Relaxed point defects in InAl2Sb3 (Cc)

Each is one defect in a periodic cell, named by the atoms that it adds and removes. Nearby atoms may have rearranged, and its site needn't be the most stable one. Unless it was free, the lattice is the bulk crystal's, which may come from another functional.

One Sb vacancy (Al16In8Sb23, charge +3), relaxed in r2SCAN+rVV10:
47
Lattice="-6.3814 6.6539 7.2375 -6.3814 -6.6539 7.2375 8.9681 6.6539 7.2499" pbc="T T T"
In -1.517 -1.588 3.779
Sb -5.022 -3.149 6.314
Sb -5.214 1.087 6.306
Sb -1.19 3.414 6.349
Sb -5.028 5.362 6.43
Sb 2.617 5.473 6.438
Sb -1.205 -1.165 6.484
In -2.594 1.152 7.245
Al 1.328 3.33 7.249
Al 5.139 5.526 7.225
Al -2.511 5.58 7.226
Sb -2.468 -3.378 9.887
Sb -6.411 -1.085 9.871
Sb -6.25 3.169 9.875
Sb 1.352 3.193 9.916
Sb -2.602 5.491 9.884
Sb 4.986 5.589 9.888
Sb -2.492 1.2 10.037
Sb 1.324 7.868 10.028
Al -7.646 1.093 10.835
Al 0.025 1.09 10.847
In 0.072 5.506 10.844
In -3.795 -1.12 10.902
Al -3.79 3.338 10.906
Al 3.84 3.354 10.864
Al 3.81 7.753 10.915
Al -7.923 -2.866 11.018
Al -3.31 7.728 11.013
Sb -7.717 1.099 13.498
Sb -0.104 1.1 13.536
Sb -3.947 7.753 13.544
Sb 0.056 10.081 13.526
Sb -3.744 3.415 13.552
Sb 0.027 5.463 13.638
In 2.619 1.11 14.002
In -5.09 1.144 14.477
Al -8.899 3.273 14.457
Al -1.249 3.32 14.469
Al -5.046 5.513 14.487
Al 2.518 5.561 14.464
In -1.266 7.801 14.48
Al 2.525 9.917 14.466
Sb -1.225 3.157 17.141
Sb -5.154 5.559 17.148
Sb -1.199 7.871 17.279
Al -6.336 3.373 18.097
In -2.509 5.523 18.083

One Sb vacancy (Al16In8Sb23, charge -3), relaxed in r2SCAN+rVV10:
47
Lattice="-6.3814 6.6539 7.2375 -6.3814 -6.6539 7.2375 8.9681 6.6539 7.2499" pbc="T T T"
In -0.633 -0.692 3.339
Al -0.581 2.896 3.315
Al 1.647 1.257 3.677
Sb -1.197 3.465 6.145
Sb -5.16 1.117 6.237
Sb -5.109 -3.319 6.326
Sb -1.225 -1.264 6.253
Sb 2.376 1.096 6.324
Sb 2.617 5.415 6.385
Sb -5.191 5.619 6.513
In -2.455 1.127 7.133
Al -2.588 -3.353 7.24
Al -6.327 -1.098 7.2
Al -6.343 3.31 7.235
Al 1.218 3.312 7.295
Al -2.624 5.504 7.26
Al 5.133 5.57 7.259
In -6.596 -5.363 7.944
Sb -2.682 -3.602 9.947
Sb -6.437 -1.141 9.882
Sb -6.346 3.183 9.925
Sb 5.337 5.58 9.941
Sb -2.42 1.251 9.963
Sb 1.362 3.33 9.976
Sb -2.889 5.767 9.957
Sb 1.352 7.839 10.023
In -3.75 -1.107 10.77
Al -7.678 1.053 10.832
Al 0.109 1.098 10.841
Al -3.814 3.373 10.805
Al 3.957 7.719 10.807
Al 3.947 3.45 10.897
In -0.158 5.577 10.869
Al -0.099 9.934 10.87
Sb -7.773 1.068 13.521
Sb -0.013 1.079 13.508
Sb -3.749 3.445 13.528
Sb 0.067 10.062 13.556
Sb 0.054 5.439 13.683
In -5.095 1.121 14.43
Al -1.242 3.232 14.505
Al -5.16 5.517 14.515
In -1.316 7.777 14.483
Sb -0.888 3.1 17.191
Sb -5.155 5.439 17.191
Sb -1.269 7.822 17.301
In -2.425 5.355 18.179

One Sb vacancy (Al16In8Sb23, charge +1), relaxed in r2SCAN+rVV10:
47
Lattice="-6.3814 6.6539 7.2375 -6.3814 -6.6539 7.2375 8.9681 6.6539 7.2499" pbc="T T T"
In -0.962 -0.666 3.193
Sb -1.176 -1.148 6.116
Sb -5.184 1.032 6.302
Sb -1.209 3.378 6.332
Sb 2.608 5.445 6.423
Sb -5.164 -3.428 6.5
Sb -5.121 5.454 6.45
Al -2.552 -3.306 7.086
In -2.526 1.037 7.232
Al -6.362 3.23 7.228
Al -2.574 5.551 7.17
Al 1.311 3.304 7.254
Al 5.105 5.52 7.303
In -6.471 -5.752 7.85
Sb -2.488 -3.415 9.802
Sb -6.439 -0.992 9.884
Sb 1.384 3.218 9.944
Sb -6.332 3.321 9.891
Sb -2.621 5.491 9.851
Sb -2.432 1.178 10.049
Sb 5.15 5.514 9.993
Sb 1.345 7.842 10.019
Al -7.671 1.21 10.825
Al -3.836 3.303 10.823
Al -3.639 7.716 10.831
In -3.787 -1.147 10.866
Al 0.099 1.082 10.923
In 0.036 5.513 10.87
Al 3.869 7.667 10.891
Al 0.015 9.981 10.872
Al -7.891 -2.881 10.983
Al 3.869 3.316 11.006
Sb -7.748 1.104 13.487
Sb -3.741 3.415 13.504
Sb -3.959 7.745 13.479
Sb 0.086 10.092 13.542
Sb 0.014 1.039 13.637
Sb 0.031 5.433 13.672
In -5.1 1.141 14.444
Al -5.119 5.511 14.417
In -1.272 7.805 14.43
Al -1.249 3.244 14.462
Al 2.569 5.486 14.465
Sb -5.203 5.525 17.108
Sb -1.243 3.163 17.163
Sb -1.24 7.857 17.257
In -2.566 5.536 18.11

One Sb vacancy (Al16In8Sb23, charge -1), relaxed in r2SCAN+rVV10:
47
Lattice="-6.3814 6.6539 7.2375 -6.3814 -6.6539 7.2375 8.9681 6.6539 7.2499" pbc="T T T"
In -0.609 -0.774 3.44
Sb -1.17 3.349 6.024
Sb -1.215 -1.278 6.295
Sb -5.132 1.169 6.262
Sb -5.125 -3.279 6.357
Sb 2.658 5.437 6.395
Sb -5.245 5.738 6.662
Al -2.613 5.444 7.104
Al -6.324 -1.033 7.193
In -2.441 1.095 7.183
Al 1.266 3.296 7.178
Al -6.349 3.352 7.232
Al 5.174 5.579 7.301
In -6.563 -5.109 8.181
Sb -2.652 5.464 9.822
Sb -2.71 -3.696 9.912
Sb -6.422 -1.024 9.865
Sb -6.334 3.175 9.906
Sb 1.412 3.273 9.893
Sb -2.373 1.166 10.031
Sb 5.362 5.636 9.984
Sb 1.355 7.84 10.019
Al -7.473 -3.424 10.432
Al -4.316 7.423 10.739
In -3.745 -1.193 10.791
Al -7.709 1.103 10.833
Al -3.82 3.255 10.806
Al 3.944 7.758 10.841
Al 0.157 1.125 10.942
Al 3.96 3.452 10.886
In -0.005 5.52 10.864
Al -0.125 9.9 10.884
Sb -7.771 1.044 13.503
Sb -3.78 3.434 13.502
Sb -4.012 7.694 13.456
Sb 0.062 10.07 13.557
Sb 0.057 1.138 13.678
Sb 0.069 5.446 13.672
In -5.099 1.112 14.429
In -1.325 7.772 14.424
Al -8.977 3.256 14.455
Al -1.302 3.299 14.503
Al -5.147 5.509 14.526
Sb -1.193 3.298 17.2
Sb -5.243 5.461 17.215
Sb -1.291 7.842 17.262
In -2.604 5.552 18.288

One Sb vacancy (Al16In8Sb23, charge -2, atomic moments summing to 0.5 μB), loosely relaxed in r2SCAN+rVV10:
47
Lattice="-6.3814 6.6539 7.2375 -6.3814 -6.6539 7.2375 8.9681 6.6539 7.2499" pbc="T T T"
In -0.657 -0.73 3.336
Al -0.631 2.997 3.376
Al 1.62 1.246 3.562
Sb 2.343 1.097 6.25
Sb -1.188 3.444 6.168
Sb -1.219 -1.257 6.254
Sb -5.142 1.11 6.256
Sb -5.124 -3.312 6.365
Sb 2.622 5.429 6.389
Sb -5.179 5.572 6.5
Al -2.587 -3.354 7.237
Al -6.344 -1.082 7.217
In -2.441 1.114 7.168
Al -6.353 3.285 7.244
Al -2.615 5.505 7.247
Al 1.244 3.311 7.278
Al 5.134 5.551 7.283
In -6.52 -5.438 7.883
Sb -2.689 -3.599 9.937
Sb -6.431 -1.089 9.895
Sb -6.333 3.173 9.929
Sb -2.882 5.76 9.943
Sb -2.384 1.245 10.008
Sb 1.357 3.335 9.969
Sb 5.322 5.564 9.969
Sb 1.359 7.846 10.027
In -3.741 -1.104 10.776
Al -7.7 1.077 10.834
Al -3.8 3.37 10.809
Al 3.965 7.719 10.827
Al 0.156 1.099 10.87
Al 3.923 3.427 10.908
In -0.151 5.589 10.865
Al -0.101 9.932 10.866
Sb -7.783 1.07 13.518
Sb -3.745 3.433 13.529
Sb -0.005 1.081 13.572
Sb 0.065 10.062 13.551
Sb 0.048 5.452 13.678
In -5.103 1.121 14.435
In -1.346 7.784 14.441
Al -1.243 3.257 14.517
Al -5.145 5.517 14.49
Sb -0.897 3.109 17.199
Sb -5.162 5.442 17.179
Sb -1.292 7.828 17.274
In -2.437 5.37 18.146

One Sb vacancy (Al16In8Sb23, charge -4, atomic moments summing to 0.4 μB), relaxed in r2SCAN+rVV10:
47
Lattice="-6.3814 6.6539 7.2375 -6.3814 -6.6539 7.2375 8.9681 6.6539 7.2499" pbc="T T T"
In -0.76 -0.475 3.374
Al -0.688 2.708 3.374
Al 1.692 1.249 3.5
Sb -1.201 3.447 6.167
Sb -5.079 -3.316 6.316
Sb -1.23 -1.248 6.272
Sb -5.176 1.111 6.271
Sb 2.615 5.411 6.381
Sb -5.153 5.6 6.49
Al -6.326 -1.126 7.235
In -2.465 1.125 7.18
Al -6.335 3.326 7.27
Al 1.234 3.278 7.268
Al -2.592 5.489 7.263
Al 5.134 5.581 7.264
In -6.436 -5.39 8.003
Sb -2.616 -3.584 9.937
Sb -6.492 -1.251 9.916
Sb 5.26 5.571 9.947
Sb -2.823 5.752 9.947
Sb -2.476 1.249 10.012
Sb -6.407 3.307 9.964
Sb 1.376 3.262 9.953
Sb 1.341 7.841 10.03
In -3.797 -1.144 10.76
Al -7.615 1.053 10.79
Al -3.854 3.411 10.799
In -0.114 5.529 10.847
Al 3.922 7.73 10.821
Al 0.056 1.1 10.889
Al 3.935 3.421 10.889
Al -0.067 9.97 10.859
Sb -7.764 1.061 13.498
Sb -3.751 3.457 13.526
Sb -3.986 7.75 13.458
Sb 0.049 1.083 13.563
Sb 0.082 10.077 13.553
Sb 0.065 5.428 13.671
In -5.092 1.125 14.431
Al -1.245 3.229 14.511
Al -8.937 3.306 14.476
Al -5.151 5.555 14.494
In -1.321 7.776 14.459
Sb -0.952 3.126 17.196
Sb -5.158 5.499 17.177
Sb -1.234 7.823 17.287
In -2.444 5.384 18.162

One Al vacancy (Al15In8Sb24, charge -3), relaxed in r2SCAN+rVV10:
47
Lattice="-6.3814 6.6539 7.2375 -6.3814 -6.6539 7.2375 8.9681 6.6539 7.2499" pbc="T T T"
Sb -0.116 1.607 2.919
In -1.11 -0.975 3.51
Sb -1.169 3.48 6.063
Sb -5.044 -3.214 6.306
Sb -5.16 1.089 6.254
Sb -1.248 -1.178 6.362
Sb 2.612 5.409 6.391
Sb -5.049 5.454 6.405
In -2.466 1.269 7.191
Al -6.35 3.278 7.234
Al -2.494 5.443 7.247
Al -6.341 -1.077 7.34
Al 1.184 3.307 7.27
Al 5.127 5.564 7.257
In -6.333 -5.522 7.394
Sb -2.488 -3.442 9.912
Sb -6.36 3.19 9.921
Sb -2.673 5.582 9.925
Sb 5.102 5.585 9.935
Sb -6.601 -1.421 9.976
Sb -2.505 1.194 10.03
Sb 1.387 3.216 9.955
Sb 1.326 7.837 10.038
In -3.933 -1.136 10.78
Al -7.581 0.951 10.786
Al -3.842 3.353 10.838
Al -3.961 7.781 10.806
Al 3.884 7.847 10.803
Al 0.014 1.109 10.897
Al 3.917 3.372 10.878
In -0.015 5.499 10.884
Sb -7.75 1.053 13.494
Sb -3.767 3.446 13.528
Sb -3.919 7.788 13.52
Sb 0.09 10.088 13.546
Sb -0.027 1.115 13.572
Sb 0.085 5.406 13.693
In -5.093 1.116 14.45
Al -8.901 3.288 14.452
Al -5.119 5.57 14.465
In -1.257 7.767 14.482
Al -1.297 3.274 14.595
Sb -0.95 3.184 17.221
Sb -5.16 5.571 17.154
Sb -1.192 7.823 17.3
In -2.469 5.384 18.049
Al -6.368 3.363 18.088

One In vacancy (Al16In7Sb24, charge -3), relaxed in r2SCAN+rVV10:
47
Lattice="-6.3814 6.6539 7.2375 -6.3814 -6.6539 7.2375 8.9681 6.6539 7.2499" pbc="T T T"
Sb 0.059 1.243 2.403
In -1.191 -0.984 3.559
Al -1.206 3.239 3.599
Sb -5.219 1.091 6.303
Sb -1.231 3.458 6.296
Sb -5.211 -3.571 6.412
Sb -1.239 -1.24 6.392
Sb 2.621 5.415 6.423
Sb -5.252 5.824 6.562
Al -2.666 -3.371 7.176
Al -6.286 -1.241 7.172
In -2.543 1.127 7.219
Al -6.267 3.426 7.173
Al -2.687 5.545 7.184
Al 5.169 5.66 7.214
Al 1.269 3.278 7.279
Sb -2.483 -3.469 9.893
Sb -6.477 -1.132 9.876
Sb -6.337 3.247 9.888
Sb 5.067 5.533 9.913
Sb -2.638 5.587 9.896
Sb -2.486 1.216 10.046
Sb 1.381 3.179 9.963
Sb 1.342 7.861 10.05
In -3.821 -1.155 10.833
Al -7.642 1.101 10.831
Al -3.958 7.772 10.828
Al -3.836 3.379 10.85
In 0.018 5.488 10.871
Al 3.89 7.744 10.875
Al 0.007 1.098 11.019
Al 3.892 3.369 11.006
Sb -7.744 1.086 13.521
Sb -3.736 3.455 13.547
Sb -3.892 7.751 13.526
Sb 0.114 10.128 13.564
Sb 0.252 1.087 13.67
Sb 0.088 5.399 13.688
In -5.083 1.132 14.459
Al -1.205 3.166 14.459
Al -5.106 5.554 14.508
In -1.206 7.792 14.467
Sb -1.175 3.224 17.172
Sb -5.143 5.581 17.188
Sb -1.217 7.854 17.285
Al -6.367 3.382 18.114
In -2.491 5.494 18.271

One interstitial Sb atom (Al16In8Sb25, charge +1), loosely relaxed in r2SCAN+rVV10:
49
Lattice="-6.3814 6.6539 7.2375 -6.3814 -6.6539 7.2375 8.9681 6.6539 7.2499" pbc="T T T"
Sb 0.026 1.228 2.777
In -1.221 -1.137 3.639
Al -1.162 3.364 3.789
Sb -5.031 -3.211 6.34
Sb -5.181 1.101 6.321
Sb -1.239 -1.221 6.424
Sb -1.164 3.435 6.407
Sb -5.094 5.443 6.424
Sb 2.658 5.434 6.463
In -2.525 1.127 7.227
Al -2.558 5.554 7.195
Al -6.324 -1.101 7.282
Al 1.345 3.278 7.275
Al 5.158 5.55 7.278
Sb -2.423 -3.57 9.906
Sb -6.002 -1.068 9.927
Sb -6.337 3.21 9.883
Sb 1.356 3.237 9.936
Sb -2.661 5.56 9.869
Sb 5.13 5.56 9.936
Sb -2.445 1.325 10.017
Sb 1.312 7.813 10.014
Al -3.868 3.389 10.839
In -3.361 -1.149 10.936
Al -7.639 1.138 10.92
Al 0.032 1.155 10.876
In -0.046 5.498 10.898
Al 3.763 7.607 10.947
Al -3.86 7.73 10.865
Al 0.032 9.945 10.881
Al 3.78 3.517 10.957
Sb -0.068 1.089 13.521
Sb -3.8 3.455 13.491
Sb -3.922 7.735 13.519
Sb 0.077 10.094 13.535
Sb -7.711 1.091 13.552
Sb 0.084 5.437 13.713
In -5.049 1.135 14.449
Al -1.314 3.267 14.4
In -1.276 7.805 14.427
In 2.57 1.15 14.461
Al -8.909 3.272 14.482
Al -5.112 5.548 14.467
Al 2.561 9.939 14.471
Sb -1.434 3.03 17.06
Sb -5.346 5.546 17.116
Sb -1.382 8.031 17.243
Sb 0.095 5.466 17.291
In -2.778 5.522 18.145

One interstitial Sb atom (Al16In8Sb25, charge +3), relaxed in r2SCAN+rVV10:
49
Lattice="-6.3814 6.6539 7.2375 -6.3814 -6.6539 7.2375 8.9681 6.6539 7.2499" pbc="T T T"
Sb 0.029 1.265 2.803
In -1.277 -1.072 3.528
Sb -5.056 -3.189 6.29
Sb -1.069 -1.458 6.31
Sb -5.177 1.084 6.294
Sb -1.191 3.44 6.319
Sb -5.121 5.518 6.371
Sb 2.585 5.469 6.411
In -2.319 0.824 7.12
Al -2.481 5.736 7.169
Al -6.403 -1.118 7.281
Al 1.337 3.297 7.283
Al 5.083 5.58 7.262
Sb -3.788 3.276 8.091
Sb -2.48 -3.444 9.897
Sb -6.474 -1.126 9.93
Sb -6.344 3.234 9.889
Sb 1.397 3.212 9.929
Sb -2.6 5.598 9.934
Sb 5.037 5.564 9.92
Sb -2.494 1.189 10.061
Sb 1.323 7.863 10.088
Al -7.646 1.068 10.815
Al 3.864 7.774 10.845
Al -7.71 -3.281 10.871
In -3.844 -1.184 10.853
Al 0.066 1.135 10.865
Al 3.879 3.374 10.88
In 0.086 5.484 10.871
Al -3.855 7.8 10.866
Al -3.813 3.384 11.051
Sb -0.088 1.083 13.512
Sb -7.63 1.191 13.477
Sb -3.918 7.753 13.524
Sb -0.075 10.099 13.496
Sb -3.69 3.446 13.673
Sb 0.066 5.477 13.66
Al 2.385 9.971 14.377
In -5.034 1.14 14.543
In 2.529 1.22 14.501
Al -8.984 3.246 14.493
Al -1.166 3.293 14.504
Al -5.023 5.569 14.532
In -1.291 7.775 14.496
Sb -1.194 3.215 17.165
Sb -5.192 5.574 17.175
Sb -1.194 7.887 17.287
In -2.509 5.524 18.013
Al -6.38 3.372 18.074

One interstitial Sb atom (Al16In8Sb25, charge -1), relaxed in r2SCAN+rVV10:
49
Lattice="-6.3814 6.6539 7.2375 -6.3814 -6.6539 7.2375 8.9681 6.6539 7.2499" pbc="T T T"
Sb -0.097 1.299 2.757
In -1.222 -1.178 3.534
Sb -1.167 3.439 6.136
Sb -5.124 1.114 6.238
Sb -4.973 -3.243 6.317
Sb -1.217 -1.229 6.345
Sb -4.978 5.375 6.268
Sb 2.657 5.431 6.401
In -6.288 -5.6 7.184
In -2.467 1.159 7.173
Al -6.336 3.286 7.235
Al 5.164 5.57 7.23
Al -6.248 -1.088 7.26
Al 1.271 3.354 7.323
Al -2.437 5.493 7.282
Sb -3.931 5.824 9.595
Sb -1.392 4.552 9.653
Sb -2.379 -3.528 9.909
Sb -6.294 -1.101 9.906
Sb -6.391 3.07 9.909
Sb 5.096 5.569 9.892
Sb 1.574 8.074 9.931
Sb -2.515 1.223 9.998
Sb 1.608 3.188 9.991
Al -7.715 -3.176 10.728
In -3.66 -1.193 10.826
Al 0.019 1.209 10.818
Al -3.833 3.431 10.771
Al 4.032 7.832 10.825
Al -7.657 0.969 10.869
Al 4.081 3.315 10.896
In 0.613 5.735 11.012
Al -3.973 7.979 11
Sb -3.679 3.513 13.428
Sb -7.68 1.049 13.542
Sb 0.005 1.087 13.482
Sb 0.143 10.119 13.535
Sb -3.874 7.823 13.627
Sb 0.195 5.502 13.732
In -4.991 1.185 14.361
Al -1.181 3.307 14.358
Al -5.085 5.562 14.396
Al -8.855 3.256 14.476
In -1.189 7.834 14.488
Sb -1.183 3.315 17.024
Sb -5.303 5.615 17.05
Sb -1.172 7.745 17.285
In -2.695 5.48 17.988
Al -6.308 3.394 18.106

One interstitial Sb atom (Al16In8Sb25, charge -3), relaxed in r2SCAN+rVV10:
49
Lattice="-6.3814 6.6539 7.2375 -6.3814 -6.6539 7.2375 8.9681 6.6539 7.2499" pbc="T T T"
Sb 0.093 1.113 2.747
Al -1.463 3.073 3.592
In -1.125 -1.278 3.7
Sb -0.515 4.432 5.625
In -2.446 1.416 5.664
Sb -5.256 1.089 6.255
Sb -4.996 -3.162 6.368
Sb 2.403 1.186 6.435
Sb -4.972 5.303 6.421
Sb -1.239 -1.114 6.507
Sb 2.651 5.409 6.617
In -6.167 -5.581 7.209
Al -2.51 -3.278 7.326
Al 5.189 5.649 7.347
Al -2.461 5.297 7.36
Al 1.081 3.272 7.452
Sb -1.624 2.749 7.987
Sb -6.578 -1.226 9.786
Sb -6.289 3.057 9.931
Sb -2.51 -3.375 10.012
Sb -2.774 5.646 10.034
Sb 5.138 5.608 10.019
Sb 1.215 7.871 10.019
Sb 1.421 3.249 10.113
Sb -2.549 1.122 10.246
Al -7.668 0.971 10.921
Al -3.818 3.338 10.943
In -0.092 5.521 10.871
Al 3.724 7.758 10.854
In -4.001 -1.175 11.017
Al -0.022 1.147 11.008
Al 3.938 3.416 10.963
Al -3.856 7.852 11.015
Sb -7.921 1.087 13.619
Sb -3.87 3.445 13.594
Sb 0.06 10.141 13.612
Sb 0.09 1.137 13.651
Sb -0.016 5.458 13.669
In -5.219 1.104 14.443
Al -1.334 3.277 14.419
Al 2.525 5.59 14.406
In -1.292 7.829 14.513
Al 2.551 9.881 14.512
Al -5.127 5.584 14.557
Sb -1.337 3.187 17.056
Sb -5.207 5.609 17.235
Sb -1.205 7.876 17.321
In -2.529 5.504 18.1
Al -6.394 3.4 18.171

One interstitial Sb atom (Al16In8Sb25, charge +2, atomic moments summing to 0.5 μB), relaxed in r2SCAN+rVV10:
49
Lattice="-6.3814 6.6539 7.2375 -6.3814 -6.6539 7.2375 8.9681 6.6539 7.2499" pbc="T T T"
Sb 0.065 1.273 2.809
In -1.251 -1.067 3.53
Sb -5.223 0.961 6.198
Sb -5.051 -3.228 6.289
Sb -1.079 -1.444 6.314
Sb -1.224 3.433 6.332
Sb -5.121 5.477 6.372
Sb 2.584 5.459 6.415
In -2.427 0.827 7.062
Al 5.1 5.557 7.231
Al 1.292 3.316 7.306
Al -2.518 5.686 7.292
Sb -3.834 3.27 8.137
Sb -2.474 -3.388 9.892
Sb -6.465 -1.12 9.919
Sb -6.329 3.231 9.891
Sb 5.068 5.539 9.885
Sb -2.479 1.217 10.035
Sb 1.384 3.277 9.956
Sb -2.547 5.713 10.024
Sb 1.338 7.903 10.036
Al -7.646 1.071 10.819
Al 3.854 7.726 10.793
Al -7.688 -3.277 10.883
In -3.837 -1.131 10.858
Al 0.076 1.163 10.856
Al 3.879 3.376 10.878
In 0.107 5.571 10.93
Al -3.819 7.871 10.919
Al -3.745 3.476 11.023
Sb -7.69 1.133 13.478
Sb -0.08 1.079 13.508
Sb -0.037 10.081 13.487
Sb -3.942 7.781 13.564
Sb -3.701 3.425 13.654
Sb 0.04 5.458 13.706
Al 2.444 9.862 14.343
In -5.084 1.134 14.493
In 2.541 1.173 14.502
Al -8.967 3.238 14.48
Al -1.194 3.268 14.516
Al 2.545 5.484 14.511
Al -5.025 5.556 14.519
In -1.301 7.784 14.492
Sb -1.18 3.192 17.177
Sb -5.177 5.598 17.166
Sb -1.192 7.891 17.281
In -2.493 5.515 18.019
Al -6.37 3.395 18.064

One interstitial Sb atom (Al16In8Sb25, charge -2, atomic moments summing to 0.4 μB), loosely relaxed in r2SCAN+rVV10:
49
Lattice="-6.3814 6.6539 7.2375 -6.3814 -6.6539 7.2375 8.9681 6.6539 7.2499" pbc="T T T"
Sb 0.087 1.115 2.739
Al -1.464 3.12 3.465
In -1.149 -1.283 3.639
Sb -0.649 4.375 5.641
In -2.366 1.462 5.736
Sb -5.184 1.099 6.222
Sb -4.997 -3.185 6.369
Sb -1.24 -1.129 6.444
Sb 2.383 1.215 6.444
Sb -4.978 5.319 6.41
Sb 2.626 5.399 6.605
In -6.195 -5.588 7.203
Al -2.514 -3.29 7.32
Al 5.175 5.61 7.323
Al -2.508 5.315 7.416
Al 1.063 3.297 7.485
Sb -1.642 2.748 8.076
Sb -6.56 -1.2 9.785
Sb -6.286 3.057 9.906
Sb -2.506 -3.385 10.001
Sb 5.119 5.585 9.99
Sb 1.207 7.854 10.02
Sb 1.42 3.247 10.139
Sb -2.779 5.66 10.078
Sb -2.548 1.123 10.314
Al 3.712 7.727 10.829
Al -7.672 0.989 10.92
In -0.092 5.516 10.896
In -3.99 -1.201 11.009
Al -0.004 1.133 11.019
Al -3.831 3.347 10.956
Al 3.938 3.405 10.97
Al -3.874 7.87 11.029
Sb -7.849 1.069 13.619
Sb -3.845 3.483 13.601
Sb 0.074 10.115 13.6
Sb 0.067 1.115 13.656
Sb 0.008 5.485 13.69
Al -1.306 3.288 14.409
Al 2.573 5.599 14.398
In -5.152 1.134 14.452
In -1.31 7.837 14.525
Al 2.575 9.88 14.488
Al -5.134 5.607 14.552
Sb -1.364 3.168 17.044
Sb -5.212 5.601 17.227
Sb -1.212 7.867 17.329
In -2.532 5.497 18.091
Al -6.389 3.39 18.163

In in place of one Sb atom (Al16In9Sb23, charge -1, atomic moments summing to 0.5 μB), relaxed in r2SCAN+rVV10:
48
Lattice="-6.3814 6.6539 7.2375 -6.3814 -6.6539 7.2375 8.9681 6.6539 7.2499" pbc="T T T"
In 0.067 1.304 2.89
In -1.223 -0.997 3.526
Sb -5.042 -3.233 6.295
Sb -5.183 1.081 6.288
Sb -1.228 3.455 6.31
Sb -1.238 -1.235 6.369
Sb -5.059 5.434 6.401
Sb 2.609 5.435 6.408
Al -6.372 -1.12 7.249
In -2.512 1.118 7.227
Al 1.278 3.279 7.222
In -6.31 -5.537 7.337
Al -6.363 3.277 7.258
Al -2.546 5.543 7.263
Al 5.129 5.549 7.256
Sb -2.425 -3.439 9.922
Sb -6.496 -1.106 9.919
Sb -6.354 3.248 9.934
Sb 1.363 3.169 9.907
Sb -2.586 5.533 9.93
Sb 5.036 5.522 9.926
Sb -2.532 1.192 10.05
Sb 1.337 7.855 10.04
In -3.839 -1.18 10.833
Al -7.621 1.113 10.838
Al -3.848 3.363 10.849
In 0.065 5.479 10.848
Al -3.782 7.75 10.771
Al -7.686 -3.306 10.858
Al -0.009 1.098 10.88
Al 3.853 3.344 10.863
Al 3.865 7.737 10.858
Sb -7.744 1.087 13.519
Sb -3.753 3.433 13.532
Sb -3.918 7.747 13.476
Sb 0.098 10.094 13.545
Sb -0.015 1.084 13.565
Sb 0.067 5.434 13.658
Al -5.109 5.551 14.45
In -1.264 7.791 14.45
In -5.088 1.132 14.465
Al -8.917 3.293 14.482
Al -1.251 3.27 14.487
Sb -5.173 5.587 17.132
Sb -1.228 3.228 17.164
Sb -1.19 7.862 17.269
Al -6.321 3.383 18.101
In -2.529 5.532 18.077

Sb in place of one Al atom (Al31In16Sb49, charge +2), relaxed in r2SCAN+rVV10:
96
Lattice="5.088 0 -14.4812 -15.3495 0 -0.0124 -7.6748 13.3078 -0.0062" pbc="T T T"
Al -2.586 9.944 -14.484
Sb -6.365 3.216 -11.814
Sb 1.289 3.196 -11.821
Sb -10.334 5.558 -11.844
Sb -2.701 5.556 -11.827
Sb -10.207 9.879 -11.808
Sb -2.538 9.874 -11.81
Sb -14.195 12.215 -11.833
Sb -6.519 12.204 -11.829
Sb -10.222 1.204 -11.682
Sb -2.555 1.206 -11.688
Sb -14.075 7.881 -11.707
Sb -6.383 7.865 -11.69
Al -11.551 3.379 -10.956
In -0.024 5.516 -10.967
Al -11.544 7.744 -10.952
Al -7.689 1.108 -10.88
Al -0.032 1.082 -10.879
Al -3.86 3.359 -10.868
In -7.685 5.515 -10.89
Al -3.855 7.763 -10.874
Al -15.388 10.037 -10.885
Al -7.697 10.016 -10.875
In -11.552 12.174 -10.883
In -3.877 12.165 -10.877
Sb -11.407 3.287 -8.25
Sb -7.788 1.099 -8.211
Sb -0.121 1.078 -8.21
Sb -3.804 3.438 -8.191
Sb -3.968 7.751 -8.207
Sb -11.527 7.886 -8.249
Sb -15.324 10.111 -8.209
Sb -7.635 10.101 -8.199
Sb -7.633 5.442 -8.088
Sb -15.521 5.459 -8.146
Sb -19.159 12.088 -8.088
Sb -11.493 12.1 -8.082
Sb -12.822 5.55 -7.26
In -12.86 1.059 -7.207
In -5.133 1.137 -7.23
Al -1.319 3.217 -7.206
Al -8.897 3.299 -7.209
Al -5.112 5.55 -7.235
In -8.875 7.784 -7.206
In -16.695 7.88 -7.216
Al -5.13 9.941 -7.234
Al -12.852 9.997 -7.21
Al -16.641 12.221 -7.244
Al -8.973 12.193 -7.239
Sb -8.895 3.193 -4.551
Sb -5.228 5.556 -4.575
Sb -12.744 9.888 -4.554
Sb -5.072 9.875 -4.562
Sb -16.729 12.205 -4.584
Sb -9.053 12.21 -4.579
Sb -1.259 3.218 -4.545
Sb -12.755 1.187 -4.428
Sb -5.089 1.202 -4.437
Sb -12.875 5.549 -4.403
Sb -16.625 7.855 -4.432
Sb -8.915 7.883 -4.425
Al -10.227 1.084 -3.615
Al -2.567 1.084 -3.617
Al -14.118 3.293 -3.612
Al -6.384 3.363 -3.614
In -10.14 5.512 -3.601
In -2.593 5.511 -3.606
Al -14.109 7.822 -3.618
Al -6.379 7.759 -3.618
Al -17.923 10.03 -3.623
Al -10.238 10.035 -3.612
In -14.093 12.181 -3.611
In -6.416 12.152 -3.606
Sb -10.327 1.093 -0.955
Sb -2.658 1.093 -0.955
Sb -14.161 7.753 -0.953
Sb -6.496 7.756 -0.955
Sb -17.86 10.093 -0.952
Sb -14.015 3.437 -0.942
Sb -6.351 3.432 -0.944
Sb -10.179 10.095 -0.944
Sb -17.882 5.446 -0.825
Sb -10.204 5.449 -0.806
Sb -21.711 12.103 -0.824
Sb -14.038 12.098 -0.819
In -15.364 1.136 -0.017
In -7.678 1.137 -0.007
Al -11.506 3.279 -0.009
Al -3.844 3.282 -0.021
Al -15.353 5.553 -0.037
Al -7.662 5.553 -0.018
In -19.195 7.798 -0.035
In -11.509 7.806 -0.009
Al -15.358 9.946 -0.012
Al -19.183 12.206 -0.018
Al -11.509 12.204 -0.014
